Relaxed structures from a DFT study of hexafluorobutadiene adsorbed on bare amorphous InGaZnO4

They can include metastable forms and reference structures, such as a clean host or a free molecule. Learned potentials proposed many of the starting structures, and made any amorphous part.

A slab (C4F6Ga12H6In12O51Zn12), relaxed in r2SCAN+rVV10 with the first 49 atoms held:
103
Lattice="10.829 0 0 0.3179 10.7511 0 0 0 32" pbc="T T F"
H 6.159 1.301 5.038
H 9.985 6.903 5
O 6.706 1.677 5.732
H 1.831 8.44 5.737
O 10.09 6.826 5.95
H 6.772 5.285 6.134
O 8.868 9.608 6.05
O 2.513 8.651 6.381
H 3.297 10.146 6.561
Zn 3.717 7.121 6.902
Zn 6.086 3.032 7.03
O 6.423 4.947 6.963
O 2.601 5.678 7.016
In 7.698 0.346 7.124
Zn 0.766 6.134 7.088
Ga 9.493 8.29 7.071
O 3.888 10.652 7.162
O 5.386 7.717 7.442
O 4.489 2.702 8.114
O 0.259 7.92 8.051
O 1.716 3.176 8.243
Zn 1.709 9.127 8.236
Ga 4.83 9.322 8.173
O 7.258 2.042 8.269
In 2.622 1.39 8.402
H 9.552 5.044 8.396
O 10.501 5.272 8.447
O 8.415 7.617 8.45
O 6.345 10.305 8.376
In 3.377 4.463 8.578
In 6.727 6.307 8.645
O 9.246 10.389 8.787
O 0.994 0.127 8.881
O 3.435 8.629 9.243
In 5.629 1.426 9.6
O 8.09 4.944 9.619
O 4.987 5.459 9.582
Ga 10.218 0.599 9.681
O 9.913 2.411 9.734
Zn 8.079 2.971 9.749
In 10.23 7.105 9.838
In 7.68 9.351 9.783
In 0.573 3.853 9.89
O 3.678 0.929 10.12
O 2.184 5.177 10.183
Zn 4.381 7.154 10.381
O 6.287 7.765 10.385
O 6.467 2.804 10.964
Zn 2.419 8.977 10.968
O 0.573 8.48 10.91
O 6.59 0.096 10.956
O 10.423 5.549 11.201
Zn 5.728 4.574 11.282
O 1.509 2.469 11.416
Ga 8.697 4.99 11.435
O 8.763 8.318 11.368
O 9.997 0.326 11.52
Ga 2.936 1.281 11.804
O 3.206 7.312 11.903
Ga 10.232 9.313 12.067
In 2.402 5.364 12.225
O 7.175 5.703 12.171
Ga 7.078 7.556 12.161
O 9.061 3.418 12.332
O 2.864 10.267 12.282
In 6.429 1.22 12.622
O 4.307 4.598 12.597
In 10.689 2.016 12.665
O 4.371 1.717 12.889
O 5.753 8.579 13.091
Zn 3.868 8.559 13.276
Ga 4.755 3.316 13.842
O 1.285 4.619 13.799
O 10.745 9.561 13.821
O 6.583 2.934 13.912
O 8.005 7.74 13.922
O 1.45 1.499 14.011
Zn 1.887 10.407 14.018
Ga 8.338 3.307 14.068
O 7.512 10.686 14.056
O 9.425 1.853 14.393
Ga 6.83 9.083 14.528
O 2.571 8.752 14.689
Zn 9.023 0.022 14.75
Zn 0.855 8.088 14.812
O 8.965 4.849 14.887
F 4.779 6.672 14.953
Ga 8.765 6.678 15.112
Ga 10.877 4.944 15.175
In 2.075 3.018 15.257
O 4.006 3.387 15.45
O 10.578 6.765 15.417
F 8.984 9.398 16.038
C 4.448 7.065 16.169
O 0.623 3.798 16.398
C 6.313 8.786 16.481
F 3.402 6.429 16.617
O 7.973 7.062 16.831
C 5.106 7.991 16.861
F 6.144 10.068 16.992
C 7.478 8.142 17.165
F 4.67 8.232 18.111
F 7.826 8.641 18.311

A slab (C4F6Ga12H6In12O51Zn12), relaxed in r2SCAN+rVV10 with the first 49 atoms held:
103
Lattice="10.829 0 0 0.3179 10.7511 0 0 0 32" pbc="T T F"
H 6.159 1.301 5.038
H 9.985 6.903 5
O 6.706 1.677 5.732
H 1.831 8.44 5.737
O 10.09 6.826 5.95
H 6.772 5.285 6.134
O 8.868 9.608 6.05
O 2.513 8.651 6.381
H 3.297 10.146 6.561
Zn 3.717 7.121 6.902
Zn 6.086 3.032 7.03
O 6.423 4.947 6.963
O 2.601 5.678 7.016
In 7.698 0.346 7.124
Zn 0.766 6.134 7.088
Ga 9.493 8.29 7.071
O 3.888 10.652 7.162
O 5.386 7.717 7.442
O 4.489 2.702 8.114
O 0.259 7.92 8.051
O 1.716 3.176 8.243
Zn 1.709 9.127 8.236
Ga 4.83 9.322 8.173
O 7.258 2.042 8.269
In 2.622 1.39 8.402
H 9.552 5.044 8.396
O 10.501 5.272 8.447
O 8.415 7.617 8.45
O 6.345 10.305 8.376
In 3.377 4.463 8.578
In 6.727 6.307 8.645
O 9.246 10.389 8.787
O 0.994 0.127 8.881
O 3.435 8.629 9.243
In 5.629 1.426 9.6
O 8.09 4.944 9.619
O 4.987 5.459 9.582
Ga 10.218 0.599 9.681
O 9.913 2.411 9.734
Zn 8.079 2.971 9.749
In 10.23 7.105 9.838
In 7.68 9.351 9.783
In 0.573 3.853 9.89
O 3.678 0.929 10.12
O 2.184 5.177 10.183
Zn 4.381 7.154 10.381
O 6.287 7.765 10.385
O 6.467 2.804 10.964
Zn 2.419 8.977 10.968
O 0.573 8.481 10.908
O 6.575 0.084 10.965
O 10.421 5.541 11.197
Zn 5.704 4.57 11.296
O 1.511 2.466 11.406
Ga 8.698 4.981 11.436
O 8.764 8.315 11.359
O 9.983 0.33 11.517
Ga 2.938 1.272 11.808
O 3.212 7.306 11.91
Ga 10.234 9.314 12.067
In 2.391 5.362 12.227
O 7.166 5.679 12.168
Ga 7.093 7.518 12.155
O 9.031 3.4 12.325
O 2.884 10.254 12.285
In 6.476 1.287 12.587
O 4.295 4.592 12.626
In 10.685 2.028 12.655
O 4.398 1.706 12.857
O 5.737 8.498 13.153
Zn 3.842 8.514 13.33
O 1.255 4.627 13.788
O 10.765 9.591 13.807
O 6.579 2.95 13.928
Ga 4.734 3.283 13.852
O 8.07 7.756 13.903
O 7.297 0.012 14.01
O 1.451 1.495 13.982
Zn 1.904 10.404 14.015
Ga 8.335 3.348 14.086
O 9.46 1.919 14.423
Ga 6.952 9.155 14.354
O 2.552 8.752 14.72
Zn 9.122 0.083 14.767
O 8.934 4.903 14.867
Zn 0.817 8.12 14.856
Ga 10.832 4.994 15.154
In 2.01 3.026 15.251
Ga 8.678 6.735 15.274
O 3.962 3.246 15.446
F 5.974 5.621 15.429
O 10.538 6.797 15.432
F 9.161 9.449 16.062
O 6.546 9.111 16.235
O 0.579 3.841 16.381
C 5.796 5.791 16.73
C 7.835 7.241 17.061
C 7.36 8.662 17.052
F 4.688 5.277 17.163
C 6.652 6.457 17.501
F 8.843 7.103 18.003
F 7.578 9.348 18.131
F 6.334 6.596 18.8
